Relaxed surfaces of Na11KRh6F36 (P321)

Miller indices refer to the conventional cell with roughly a = 9.5 Å, c = 9.3 Å. A slab's termination, or an adsorbate's site, needn't be the most stable one. Unless it was free, the lattice is the bulk crystal's, which may come from another functional.

A (0001) slab (72 F, 2 K, 22 Na and 12 Rh atoms, net moment 0.9 μB), relaxed in r2SCAN with the first 59 atoms held:
108
Lattice="9.4891 0 0 -4.7446 8.2178 0 0 0 34.3876" pbc="T T F"
Na 0 5.479 12.392
Na -1.5 2.622 12.498
Na 3.224 5.608 12.498
Na -1.724 8.206 12.498
Na 4.745 2.739 12.577
F 0.356 3.685 13.732
F -1.731 6.067 13.732
F 1.376 6.683 13.732
F 4.709 0.813 13.767
F 7.407 0.834 13.762
F 1.763 1.387 13.762
F 3.094 3.733 13.767
F 6.431 3.672 13.767
F 5.064 5.998 13.762
K 0 0 14.866
Rh 6.064 0 14.866
Rh 1.713 2.967 14.866
Rh -3.032 5.251 14.866
F 6.12 1.534 15.999
F 0.319 2.22 15.969
F 3.013 2.15 15.999
F -1.651 4.485 15.964
F 1.686 4.546 15.964
F 5.1 4.533 15.999
F -2.981 6.831 15.969
F -0.035 7.405 15.964
F 2.662 7.384 15.969
Na 3.021 0.012 17.233
Na 7.968 2.61 17.233
Na 0 5.479 17.154
Na 3.245 5.596 17.233
Na 4.745 2.739 17.339
F 4.821 0.774 18.461
F 7.63 0.768 18.485
F 1.595 1.226 18.485
F 0.269 3.608 18.476
F 3.004 3.656 18.461
F 6.409 3.788 18.461
F -1.754 6.181 18.476
F 5.009 6.223 18.485
F 1.486 6.647 18.476
Na 0 0 19.553
Rh 6.208 0 19.553
Rh 1.641 2.842 19.553
Rh -3.104 5.376 19.553
F 6.23 1.571 20.63
F 0.264 1.994 20.621
F 2.99 2.037 20.63
F 1.664 4.43 20.645
F -1.74 4.562 20.645
F 5.013 4.61 20.63
F -3.149 6.992 20.621
F 0.076 7.444 20.645
F 2.885 7.449 20.621
Na 0 5.479 21.767
Na -1.5 2.622 21.873
Na 3.224 5.608 21.873
Na -1.724 8.206 21.873
Na 4.745 2.739 21.951
Na 0.176 6.173 8.399
F 5.167 0.234 8.82
F 1.562 1.533 8.884
F 6.167 3.785 8.907
F 3.031 3.784 9.013
F 0.359 4.001 8.951
F -1.887 6.082 8.956
F 7.884 0.676 9.071
F 4.962 6.215 9.12
Na 4.594 2.292 9.328
Na -1.427 2.832 9.342
F 2.079 6.449 9.403
Rh 1.663 3.031 10.042
Na 0.282 0.023 10.072
Rh 6.289 5.339 10.094
Rh 1.785 8.121 10.198
F 6.273 1.707 10.963
F 0.164 2.189 10.991
F 3.048 2.034 11.067
F -1.77 4.427 11.074
F 4.965 4.543 11.231
F -3.058 6.942 11.22
F 1.677 4.472 11.301
F 0.348 7.405 11.269
F 3.222 7.702 11.46
F 0.242 3.512 22.941
F -1.747 6.225 22.974
F 1.538 6.644 22.961
F 3.021 3.777 23.143
F 6.414 3.81 23.139
F 4.668 0.737 23.205
F 7.4 0.847 23.291
F 5.068 6.161 23.306
F 1.937 1.348 23.582
Rh -2.92 5.403 24.239
Rh 1.328 8.05 24.243
Rh 1.603 3.135 24.277
K -0.08 0.15 24.664
F 1.347 4.832 24.977
F -1.525 4.663 25.15
F 0.003 7.101 25.158
Na 3.437 0.664 25.312
F -2.797 7.02 25.316
F 0.305 2.459 25.434
F 2.656 7.167 25.378
F 5.836 1.193 25.505
F 5.336 4.691 25.481
F 2.933 2.813 25.676
Na 3.271 5.086 25.981

A (01-12) slab (108 F, 3 K, 33 Na and 18 Rh atoms, net moment 1.2 μB), relaxed in r2SCAN with the first 72 atoms held:
162
Lattice="9.4891 0 0 0 18.9212 0 0 0 30.1156" pbc="T T F"
Rh 7.848 2.176 12.394
Rh 3.032 11.528 12.456
F 3.259 3.813 12.7
F 8.114 13.334 12.731
F 6.499 3.409 12.931
F 9.225 3.441 12.902
Na 6.469 5.804 12.995
F 6.476 8.273 13.008
F 9.17 8.349 12.999
F 4.425 12.723 13.045
F 1.731 12.799 13.036
Na 1.724 15.268 13.049
F 4.48 17.631 13.142
F 1.754 17.663 13.113
F 3.369 7.738 13.313
F 8.003 17.259 13.344
Rh 7.776 9.544 13.588
Rh 3.104 18.896 13.65
F 7.825 1.338 14.13
F 1.74 1.223 14.195
F 4.476 1.174 14.206
F 3.059 10.7 14.193
F 9.133 10.729 14.217
F 6.395 10.754 14.162
Na 1.5 3.516 14.3
Na 6.265 13.011 14.336
Na 4.745 3.453 14.427
F 2.082 5.696 14.512
F 4.78 5.717 14.507
Na 0 12.951 14.492
F 6.604 15.231 14.511
F 9.413 15.214 14.492
F 3.149 14.834 14.738
F 7.726 5.216 14.786
K 0 6.967 15.058
Rh 3.425 6.967 15.058
Na 4.745 16.427 15.058
Rh 8.026 16.427 15.058
F 7.726 8.718 15.33
F 3.149 18.021 15.378
Na 0 0.983 15.624
F 2.082 8.238 15.603
F 4.78 8.217 15.609
F 6.604 17.624 15.605
F 9.413 17.641 15.623
Na 4.745 10.48 15.689
Na 6.265 0.923 15.78
Na 1.5 10.417 15.815
F 3.059 3.233 15.923
F 9.133 3.205 15.899
F 1.74 12.711 15.92
F 4.476 12.76 15.91
F 6.395 3.18 15.953
F 7.825 12.596 15.986
Rh 7.776 4.39 16.528
Rh 3.104 13.959 16.466
F 3.369 6.196 16.803
F 8.003 15.596 16.772
F 1.754 15.192 17.002
F 4.48 15.224 16.974
F 1.731 1.135 17.079
F 4.425 1.21 17.071
F 9.17 5.585 17.117
F 6.476 5.661 17.108
Na 6.469 8.129 17.12
Na 1.724 17.587 17.067
F 6.499 10.525 17.185
F 9.225 10.493 17.214
F 8.114 0.6 17.385
F 3.259 10.12 17.416
Rh 3.032 2.405 17.66
Rh 7.848 11.758 17.721
F 1.908 17.495 7.704
F 4.58 17.195 7.849
F 8.105 8.495 8.021
F 6.428 6.509 8.791
F 3.292 0.58 8.888
F 9.086 6.074 8.99
K 5.517 14.987 8.963
Rh 3.146 17.58 9.05
F 3.336 5.372 9.266
F 8.166 14.962 9.291
F 3.07 15.745 9.449
Rh 7.869 7.466 9.531
Na 6.306 4.634 9.909
F 6.53 8.803 10.131
F 9.354 8.409 10.325
F 6.744 12.968 10.304
F 1.66 17.973 10.267
Na 1.534 1.288 10.377
F 4.581 3.318 10.39
F 1.794 3.46 10.441
F 9.454 12.896 10.445
F 4.549 17.755 10.383
Na 4.773 1.129 10.495
Na 0.024 10.705 10.486
F 7.845 3.103 10.665
Na 6.037 10.974 10.744
F 3.062 12.274 10.748
Na 0.005 4.756 10.793
Rh 3.278 4.613 10.958
Rh 8.158 14.149 10.983
F 7.655 6.288 11.109
F 4.815 5.773 11.427
F 6.792 15.427 11.429
F 1.942 5.888 11.493
Na 4.886 8.059 11.517
F 0.059 15.389 11.583
F 9.187 0.95 11.716
Na 0.055 17.613 11.724
F 6.538 0.867 11.767
F 4.317 10.193 11.799
F 3.1 0.838 11.937
Na 1.529 8.054 11.914
F 1.671 10.291 11.877
F 7.835 10.447 11.895
Na 6.235 17.514 11.961
F 7.835 3.487 18.221
F 1.671 3.643 18.239
Na 1.529 5.88 18.202
F 3.1 13.096 18.178
Na 6.235 15.341 18.155
F 4.317 3.741 18.316
F 6.538 13.067 18.348
F 9.187 12.984 18.399
Na 0.055 15.242 18.391
F 0.059 17.466 18.533
Na 4.886 5.875 18.599
F 1.942 8.046 18.622
F 4.815 8.16 18.689
F 6.792 17.428 18.686
F 7.655 7.646 19.006
Rh 8.158 18.706 19.133
Rh 3.278 9.321 19.158
Na 0.005 9.178 19.322
F 3.062 1.66 19.367
Na 6.037 2.96 19.372
F 7.845 10.831 19.45
Na 0.024 3.229 19.63
Na 4.773 12.804 19.62
F 9.454 1.038 19.67
F 1.794 10.474 19.675
F 4.581 10.615 19.726
Na 1.534 12.646 19.739
F 4.549 15.1 19.732
F 6.744 0.966 19.812
F 9.354 5.524 19.791
F 1.66 14.882 19.849
F 6.53 5.131 19.984
Na 6.306 9.3 20.206
Rh 7.869 6.468 20.585
F 3.07 17.109 20.667
F 3.336 8.562 20.849
F 8.166 17.893 20.824
F 9.086 7.86 21.126
Rh 3.146 15.275 21.066
F 3.292 13.354 21.227
K 5.517 17.868 21.152
F 6.428 7.425 21.325
F 8.105 5.439 22.094
F 4.58 15.66 22.266
F 1.908 15.36 22.411

A (0001) slab (72 F, 2 K, 22 Na and 12 Rh atoms, net moment 2.3 μB), relaxed in r2SCAN with the first 59 atoms held:
108
Lattice="9.4891 0 0 -4.7446 8.2178 0 0 0 34.2031" pbc="T T F"
Na 0 5.479 12.208
Na -1.5 2.622 12.314
Na 3.224 5.608 12.314
Na -1.724 8.206 12.314
Na 4.745 2.739 12.392
F 0.356 3.685 13.548
F -1.731 6.067 13.548
F 1.376 6.683 13.548
F 4.709 0.813 13.583
F 7.407 0.834 13.577
F 1.763 1.387 13.577
F 3.094 3.733 13.583
F 6.431 3.672 13.583
F 5.064 5.998 13.577
K 0 0 14.681
Rh 6.064 0 14.681
Rh 1.713 2.967 14.681
Rh -3.032 5.251 14.681
F 6.12 1.534 15.815
F 0.319 2.22 15.785
F 3.013 2.15 15.815
F -1.651 4.485 15.779
F 1.686 4.546 15.779
F 5.1 4.533 15.815
F -2.981 6.831 15.785
F -0.035 7.405 15.779
F 2.662 7.384 15.785
Na 3.021 0.012 17.049
Na 7.968 2.61 17.049
Na 0 5.479 16.97
Na 3.245 5.596 17.049
Na 4.745 2.739 17.154
F 4.821 0.774 18.276
F 7.63 0.768 18.301
F 1.595 1.226 18.301
F 0.269 3.608 18.292
F 3.004 3.656 18.276
F 6.409 3.788 18.276
F -1.754 6.181 18.292
F 5.009 6.223 18.301
F 1.486 6.647 18.292
Na 0 0 19.368
Rh 6.208 0 19.368
Rh 1.641 2.842 19.368
Rh -3.104 5.376 19.368
F 6.23 1.571 20.445
F 0.264 1.994 20.436
F 2.99 2.037 20.445
F 5.013 4.61 20.445
F -3.149 6.992 20.436
F 2.885 7.449 20.436
F 1.664 4.43 20.461
F -1.74 4.562 20.461
F 0.076 7.444 20.461
Na 0 5.479 21.582
Na -1.5 2.622 21.688
Na 3.224 5.608 21.688
Na -1.724 8.206 21.688
Na 4.745 2.739 21.767
Na 4.745 2.739 8.167
F 7.5 0.744 8.882
F 1.639 1.351 8.882
F 5.095 6.123 8.882
F 4.803 0.73 8.95
F 0.316 3.65 9.01
F 2.975 3.694 8.95
F 6.456 3.795 8.95
F -1.742 6.119 9.01
F 1.425 6.667 9.01
Na 0 0 9.736
Rh 1.627 2.859 10.001
Rh -3.082 5.379 10.001
Rh 1.455 8.197 10.001
F 0.261 1.942 11.043
F -3.193 7.021 11.043
F 2.932 7.473 11.043
F 6.229 1.563 11.064
F 2.984 2.042 11.064
F 5.021 4.613 11.064
F 1.666 4.383 11.17
F -1.782 4.583 11.17
F 0.116 7.469 11.17
F 7.336 1.099 23.122
F 2.028 1.315 23.122
F 0.214 3.596 23.074
F 4.87 5.804 23.122
F -1.737 6.234 23.074
F 1.523 6.605 23.074
F 4.605 0.664 23.174
F 6.612 3.656 23.174
F 3.017 3.898 23.174
K 0 0 23.441
Rh 6.104 0.021 24.215
Rh 1.711 2.921 24.215
Rh 6.419 5.276 24.215
Na 0 5.479 24.38
Na 3.083 0.231 25.161
F 0.384 1.915 25.199
Na 7.747 2.555 25.161
Na 3.403 5.432 25.161
F -3.278 6.927 25.199
F 2.894 7.593 25.199
F 5.908 1.48 25.392
F 3.072 2.361 25.392
F 1.504 4.439 25.412
F 5.253 4.377 25.392
F -1.652 4.696 25.412
F 0.148 7.3 25.412

A (11-20) slab (108 F, 3 K, 33 Na and 18 Rh atoms), relaxed in r2SCAN with the first 54 atoms held:
162
Lattice="9.3745 0 0 0 16.4356 0 0 0 28.3291" pbc="T T F"
F 5.785 0.813 12.525
F 3.589 15.623 12.525
F 1.092 0.774 12.636
Na 2.214 2.739 12.56
Na 6.976 2.739 12.56
Na 0 8.218 12.56
K 4.687 8.218 12.56
Na 2.398 13.696 12.56
Na 7.161 13.696 12.56
F 8.282 15.662 12.636
F 8.298 4.61 12.829
F 1.068 6.223 12.824
F 8.307 10.212 12.824
F 1.077 11.826 12.829
F 3.554 4.533 12.916
F 5.791 5.998 12.879
F 3.584 10.438 12.879
F 5.821 11.903 12.916
Rh 4.687 0 13.879
F 3.554 1.534 13.936
F 5.821 14.901 13.936
Rh 0 0 14.023
F 8.298 1.571 14.046
F 1.077 14.864 14.046
F 5.785 3.672 14.246
F 1.092 3.788 14.224
Rh 0 5.376 14.201
F 8.307 6.992 14.155
F 1.068 9.444 14.155
Rh 0 11.06 14.201
F 8.282 12.647 14.224
F 3.589 12.764 14.246
Rh 4.687 5.251 14.273
F 3.584 6.831 14.323
F 5.791 9.604 14.323
Rh 4.687 11.184 14.273
F 5.791 0.834 15.222
F 3.584 15.602 15.222
F 1.068 0.768 15.445
F 8.307 15.667 15.445
F 8.282 4.562 15.564
F 5.821 6.067 15.573
F 1.077 6.181 15.55
Na 2.32 8.23 15.581
Na 7.055 8.206 15.581
F 8.298 10.254 15.55
F 3.554 10.368 15.573
F 1.092 11.874 15.564
F 3.589 4.485 15.654
F 5.785 11.951 15.654
Na 2.32 2.61 15.784
Na 7.055 2.622 15.805
Na 2.32 13.814 15.805
Na 7.055 13.826 15.784
K 4.687 0 7.508
F 3.658 7.353 7.742
F 5.716 9.083 7.742
Na 7.171 5.487 7.922
F 8.349 7.381 7.937
F 1.026 9.054 7.937
Na 2.204 10.948 7.922
Na 2.448 5.512 8.005
Na 6.926 10.923 8.005
Na 0 0 8.103
F 8.4 2.039 8.083
F 3.606 2.238 8.094
F 1.024 3.767 8.143
F 8.351 12.668 8.143
F 5.768 14.197 8.094
F 0.975 14.396 8.083
F 5.724 3.782 8.156
F 3.651 12.654 8.156
Rh 4.687 8.218 9.105
F 5.852 6.695 9.177
F 3.523 9.741 9.177
Rh 0 8.218 9.319
F 1.151 1.284 9.428
F 5.768 1.299 9.389
F 1.125 6.672 9.353
F 8.25 9.764 9.353
F 3.607 15.136 9.389
F 8.224 15.152 9.428
Rh 0.009 2.883 9.482
Rh 4.678 2.928 9.497
F 8.231 4.455 9.526
F 1.144 11.981 9.526
Rh 4.697 13.508 9.497
Rh 9.366 13.553 9.482
F 3.574 4.533 9.596
F 5.8 11.902 9.596
F 3.615 7.36 10.462
F 5.759 9.075 10.462
F 8.32 7.412 10.737
F 1.054 9.023 10.737
Na 2.392 0.006 10.802
F 8.31 1.989 10.783
F 3.587 2.059 10.801
F 1.065 14.447 10.783
F 5.788 14.377 10.801
Na 6.982 16.429 10.802
F 1.043 3.695 10.866
F 5.782 3.655 10.877
F 8.331 12.74 10.866
F 3.592 12.78 10.877
Na 2.343 5.609 11.115
Na 7.03 5.6 11.053
Na 2.344 10.835 11.053
Na 7.032 10.826 11.115
Na 0 0 17.285
K 4.687 0 17.307
Na 2.388 5.478 17.27
Na 7.12 5.463 17.299
Na 2.254 10.972 17.299
Na 6.986 10.957 17.27
F 3.603 7.438 17.366
F 8.297 7.428 17.368
F 1.077 9.008 17.368
F 5.772 8.998 17.366
F 1.014 3.626 17.54
F 8.361 12.81 17.54
F 8.288 1.968 17.566
F 1.086 14.467 17.566
F 3.564 2.203 17.667
F 5.781 3.635 17.698
F 3.593 12.8 17.698
F 5.81 14.233 17.667
F 1.112 6.615 18.735
F 5.821 6.626 18.735
Rh 0 8.218 18.737
Rh 4.687 8.218 18.736
F 3.554 9.81 18.735
F 8.263 9.821 18.735
F 1.069 1.206 18.849
F 8.305 15.229 18.849
Rh 9.343 2.829 18.929
Rh 0.032 13.606 18.929
F 8.216 4.423 18.96
F 3.552 4.587 18.961
F 5.823 11.849 18.961
F 1.159 12.013 18.96
Rh 4.625 2.965 19.07
Rh 4.75 13.47 19.07
F 5.682 1.322 19.195
F 3.693 15.114 19.195
F 3.626 7.428 20.102
F 8.325 7.419 20.106
F 1.05 9.017 20.106
F 5.748 9.007 20.102
Na 2.333 0.051 20.169
Na 7.041 16.385 20.169
F 8.309 1.959 20.258
F 1.003 3.677 20.267
Na 2.225 5.627 20.322
Na 6.951 5.614 20.304
Na 2.424 10.821 20.304
Na 7.15 10.809 20.322
F 8.372 12.759 20.267
F 1.066 14.476 20.258
F 3.468 2.184 20.352
F 5.654 3.774 20.442
F 3.72 12.662 20.442
F 5.907 14.251 20.352

A (11-21) slab (108 F, 3 K, 33 Na and 18 Rh atoms, net moment 0.8 μB), relaxed in r2SCAN with the first 77 atoms held:
162
Lattice="13.3388 0 0 3.2131 12.946 0 0 0 29.8247" pbc="T T F"
F 11.171 7.755 12.013
Na 6.992 2.14 12.148
F 9.448 5.441 12.061
Na 3.776 6.267 12.129
F 1.14 3.424 12.192
F 6.986 4.406 12.199
F 7.797 11.951 12.192
F 6.105 9.436 12.322
F 12.552 1.145 12.393
Na 3.213 2.513 12.438
F 10.065 0.169 12.498
F 3.56 8.478 12.586
F 11.753 10.175 13
F 5.098 1.456 13.156
F 1.652 5.872 13.164
F 7.51 6.932 13.195
F 9.236 9.219 13.278
F 2.651 0.517 13.379
F 12.463 4.939 13.43
Na 11.357 12.361 13.438
Na 14.862 8.147 13.521
F 4.182 10.974 13.522
F 10.629 2.62 13.578
Rh 10.969 8.579 13.744
Rh 14.218 4.295 13.902
Rh 7.593 12.764 13.902
F 14.525 10.329 14.027
Na 0.516 0.388 14.086
F 2.641 3.622 14.344
Na 10.32 4.758 14.267
F 4.25 6.143 14.341
F 12.685 7.927 14.25
Na 7.089 8.874 14.286
F 7.854 1.465 14.361
F 9.331 12.107 14.416
F 10.186 6.991 14.53
F 13.477 2.694 14.62
K 6.507 5.09 14.555
F 6.842 11.143 14.626
F 15.067 12.817 15.019
F 8.537 3.859 15.338
F 12.552 11.766 15.27
F 4.907 8.516 15.384
F 10.74 9.376 15.495
F 4.161 0.669 15.592
Na 11.491 2.032 15.589
F 5.959 2.9 15.63
F 13.999 5.157 15.612
F 2.335 7.598 15.563
Na 4.87 10.765 15.672
Rh 14.314 11.196 15.732
Rh 7.726 2.276 16.083
Rh 4.07 6.95 16.083
Na 3.762 2.957 16.181
F 4.421 12.908 16.247
F 2.697 10.594 16.294
F 11.172 4.158 16.425
Na 13.581 7.293 16.381
F 7.728 8.577 16.425
F 13.574 9.559 16.432
Na 10.365 11.42 16.362
F 9.48 1.643 16.555
F 5.802 6.298 16.627
F 3.314 5.322 16.732
Na 9.802 7.666 16.672
F 6.935 0.685 16.82
F 1.789 2.382 17.233
F 11.687 6.609 17.39
F 8.24 11.025 17.398
F 14.098 12.086 17.429
F 12.611 1.426 17.511
F 9.239 5.67 17.613
Na 1.394 4.568 17.671
F 5.713 10.092 17.663
Na 4.899 0.354 17.755
F 7.557 3.181 17.755
F 3.879 7.773 17.811
F 4.427 2.288 7.921
F 14.346 6.945 7.989
F 11.058 11.23 8.003
Na 13.162 10.558 8.317
F 4.979 4.838 8.708
F 2.434 3.899 8.769
F 8.214 0.765 8.99
F 12.493 8.585 9.046
F 15.02 9.343 8.952
F 8.957 12.606 9.094
Na 4.579 7.013 9.259
Na 7.877 2.962 9.43
Rh 4.091 3.284 9.438
Rh 14.175 7.79 9.638
Rh 10.698 12.104 9.673
F 7.988 5.188 9.816
Na 10.548 8.41 10.027
F 11.099 0.983 10.163
F 5.741 2.678 10.23
F 2.512 6.882 10.219
F 4.573 9.182 10.164
F 12.456 11.48 10.219
K 0.406 0.649 10.251
F 3.077 1.765 10.273
F 13.215 6.247 10.301
F 9.891 10.462 10.325
Na 7.14 12.725 10.266
Na 1.499 4.821 10.516
F 8.492 7.71 10.698
F 5.956 6.62 11.003
F 5.214 11.666 10.952
F 11.593 3.375 11.132
F 3.697 4.295 11.084
F 9.043 2.441 11.287
F 2.703 10.836 11.308
F 7.199 0.01 11.389
F 14.002 8.633 11.358
Na 11.568 5.569 11.549
Rh 7.731 6.058 11.481
Na 8.118 9.801 11.495
Rh 10.81 1.797 11.848
Rh 4.373 10.092 11.815
Na 13.808 10.882 11.957
Rh 1.04 0.784 17.977
Na 7.158 5.443 18.06
Rh 7.485 9.438 18.137
Rh 10.958 4.968 18.157
F 4.791 2.515 18.309
Na 3.554 9.93 18.352
F 2.812 0.114 18.477
Na 10.567 1.122 18.461
F 14.562 6.69 18.538
F 12.653 4.332 18.64
F 9.268 8.741 18.568
F 11.131 11.204 18.578
F 3.501 12.151 18.708
F 6.763 7.806 18.861
K 13.456 10.15 18.943
F 10.161 3.346 18.957
F 2.922 4.071 19.305
F 5.628 4.869 19.483
F 8.594 0.68 19.607
Na 4.819 6.898 19.595
F 0.856 1.642 19.653
F 9.138 12.662 19.661
F 10.655 5.87 19.793
F 15.459 8.905 19.823
F 7.249 10.289 19.807
Na 8.133 2.763 19.866
Rh 4.532 3.319 20.039
F 12.84 7.953 20.125
Na 10.605 8.212 20.263
Rh 10.856 12.038 20.283
Rh 14.605 7.216 20.384
Na 7.023 12.531 20.423
F 2.986 6.51 20.632
F 3.471 1.825 20.688
F 6.114 2.55 20.709
Na 1.536 3.456 20.914
F 13.894 5.509 20.905
F 10.076 10.395 20.903
F 12.526 11.425 20.875
F 4.133 4.155 21.655
F 10.548 12.878 21.892
F 14.571 7.789 22.128
